Relaxed surfaces of Ba3LaO4 (C2/m)

Miller indices refer to the conventional cell with roughly a = 12.9 Å, b = 3.8 Å, c = 6.7 Å, beta = 100.7°. A slab's termination, or an adsorbate's site, needn't be the most stable one. Unless it was free, the lattice is the bulk crystal's, which may come from another functional.

A (100) slab with O added as an adsorbate (12 Ba, 4 La and 17 O atoms), relaxed in RPBE with the first 22 atoms held:
33
Lattice="-7.7344 0 0 -3.8672 -6.7909 0 0 0 28.5235" pbc="T T F"
Ba -7.734 -2.657 6.805
Ba -3.867 -2.657 6.805
O -5.801 -1.702 8.234
O -1.934 -1.702 8.234
O -7.734 -4.202 8.753
O -3.867 -4.202 8.753
Ba -7.734 -6.689 9.517
Ba -3.867 -6.689 9.517
La -5.801 -3.385 9.979
La -1.934 -3.385 9.979
O -9.668 -5.58 11.22
O -5.801 -5.58 11.22
O -7.734 -2.31 11.345
O -3.867 -2.31 11.345
Ba -5.801 -1.045 12.947
Ba -1.934 -1.045 12.947
Ba -7.734 -4.553 13.076
Ba -3.867 -4.553 13.076
O -5.801 -3.287 14.678
O -1.934 -3.287 14.678
O -7.734 -0.018 14.804
O -3.867 -0.018 14.804
La -3.867 -2.25 16.185
La -7.734 -2.202 16.201
Ba -9.66 -5.654 16.584
Ba -5.809 -5.654 16.584
O -5.794 -1.381 17.335
O -1.941 -1.381 17.335
O -3.867 -4.152 17.508
O -7.734 -4.003 17.726
Ba -5.865 -2.901 19.464
Ba -1.87 -2.901 19.464
O -7.734 -2.364 20.598

A (100) slab with O added as an adsorbate (12 Ba, 4 La and 17 O atoms), relaxed in RPBE with the first 22 atoms held:
33
Lattice="-7.7344 0 0 -3.8672 -6.7909 0 0 0 28.5235" pbc="T T F"
Ba -7.734 -2.657 6.805
Ba -3.867 -2.657 6.805
O -5.801 -1.702 8.234
O -1.934 -1.702 8.234
O -7.734 -4.202 8.753
O -3.867 -4.202 8.753
Ba -7.734 -6.689 9.517
Ba -3.867 -6.689 9.517
La -5.801 -3.385 9.979
La -1.934 -3.385 9.979
O -9.668 -5.58 11.22
O -5.801 -5.58 11.22
O -7.734 -2.31 11.345
O -3.867 -2.31 11.345
Ba -5.801 -1.045 12.947
Ba -1.934 -1.045 12.947
Ba -7.734 -4.553 13.076
Ba -3.867 -4.553 13.076
O -5.801 -3.287 14.678
O -1.934 -3.287 14.678
O -7.734 -0.018 14.804
O -3.867 -0.018 14.804
La -7.696 -2.206 16.247
La -3.905 -2.206 16.247
Ba -5.801 -5.703 16.44
Ba -9.668 -5.554 16.868
O -5.801 -1.364 17.389
O -1.933 -1.358 17.352
O -7.6 -4.093 17.561
O -4.001 -4.093 17.561
Ba -5.8 -3.68 19.356
Ba -1.932 -1.336 19.811
O -5.8 -5.953 19.99

A (100) slab (12 Ba, 4 La and 16 O atoms), relaxed in RPBE with the first 22 atoms held:
32
Lattice="-7.7344 0 0 -3.8672 -6.7909 0 0 0 28.5235" pbc="T T F"
Ba -7.734 -2.657 6.805
Ba -3.867 -2.657 6.805
O -5.801 -1.702 8.234
O -1.934 -1.702 8.234
O -7.734 -4.202 8.753
O -3.867 -4.202 8.753
Ba -7.734 -6.689 9.517
Ba -3.867 -6.689 9.517
La -5.801 -3.385 9.979
La -1.934 -3.385 9.979
O -9.668 -5.58 11.22
O -5.801 -5.58 11.22
O -7.734 -2.31 11.345
O -3.867 -2.31 11.345
Ba -5.801 -1.045 12.947
Ba -1.934 -1.045 12.947
Ba -7.734 -4.553 13.076
Ba -3.867 -4.553 13.076
O -5.801 -3.287 14.678
O -1.934 -3.287 14.678
O -7.734 -0.018 14.804
O -3.867 -0.018 14.804
La -7.734 -2.205 16.044
La -3.867 -2.204 16.044
Ba -9.669 -5.69 16.502
Ba -5.8 -5.69 16.502
O -5.801 -1.39 17.27
O -1.933 -1.39 17.27
O -7.734 -3.89 17.798
O -3.867 -3.889 17.797
Ba -5.801 -2.929 19.217
Ba -1.934 -2.929 19.217

A (100) slab with Cl added as an adsorbate (12 Ba, 1 Cl, 4 La and 16 O atoms), relaxed in RPBE with the first 22 atoms held:
33
Lattice="-7.7344 0 0 -3.8672 -6.7909 0 0 0 28.5235" pbc="T T F"
Ba -7.734 -2.657 6.805
Ba -3.867 -2.657 6.805
O -5.801 -1.702 8.234
O -1.934 -1.702 8.234
O -7.734 -4.202 8.753
O -3.867 -4.202 8.753
Ba -7.734 -6.689 9.517
Ba -3.867 -6.689 9.517
La -5.801 -3.385 9.979
La -1.934 -3.385 9.979
O -9.668 -5.58 11.22
O -5.801 -5.58 11.22
O -7.734 -2.31 11.345
O -3.867 -2.31 11.345
Ba -5.801 -1.045 12.947
Ba -1.934 -1.045 12.947
Ba -7.734 -4.553 13.076
Ba -3.867 -4.553 13.076
O -5.801 -3.287 14.678
O -1.934 -3.287 14.678
O -7.734 -0.018 14.804
O -3.867 -0.018 14.804
La -7.735 -2.195 16.046
La -3.867 -2.213 16.05
Ba -9.673 -5.674 16.464
Ba -5.796 -5.675 16.464
O -5.801 -1.379 17.281
O -1.934 -1.379 17.281
O -3.867 -3.943 17.747
O -7.735 -3.91 17.819
Ba -5.826 -2.93 19.223
Ba -1.908 -2.93 19.223
Cl -7.734 -1.501 21.173

A (100) slab with Cl added as an adsorbate (12 Ba, 1 Cl, 4 La and 16 O atoms), relaxed in RPBE with the first 22 atoms held:
33
Lattice="-7.7344 0 0 -3.8672 -6.7909 0 0 0 28.5235" pbc="T T F"
Ba -7.734 -2.657 6.805
Ba -3.867 -2.657 6.805
O -5.801 -1.702 8.234
O -1.934 -1.702 8.234
O -7.734 -4.202 8.753
O -3.867 -4.202 8.753
Ba -7.734 -6.689 9.517
Ba -3.867 -6.689 9.517
La -5.801 -3.385 9.979
La -1.934 -3.385 9.979
O -9.668 -5.58 11.22
O -5.801 -5.58 11.22
O -7.734 -2.31 11.345
O -3.867 -2.31 11.345
Ba -5.801 -1.045 12.947
Ba -1.934 -1.045 12.947
Ba -7.734 -4.553 13.076
Ba -3.867 -4.553 13.076
O -5.801 -3.287 14.678
O -1.934 -3.287 14.678
O -7.734 -0.018 14.804
O -3.867 -0.018 14.804
La -7.711 -2.209 16.04
La -3.891 -2.209 16.04
Ba -5.801 -5.725 16.476
Ba -9.668 -5.656 16.614
O -1.934 -1.361 17.152
O -5.801 -1.418 17.307
O -7.811 -3.844 17.817
O -3.791 -3.844 17.817
Ba -5.801 -3.22 19.219
Ba -1.934 -2.594 19.219
Cl -5.801 -6.304 20.149
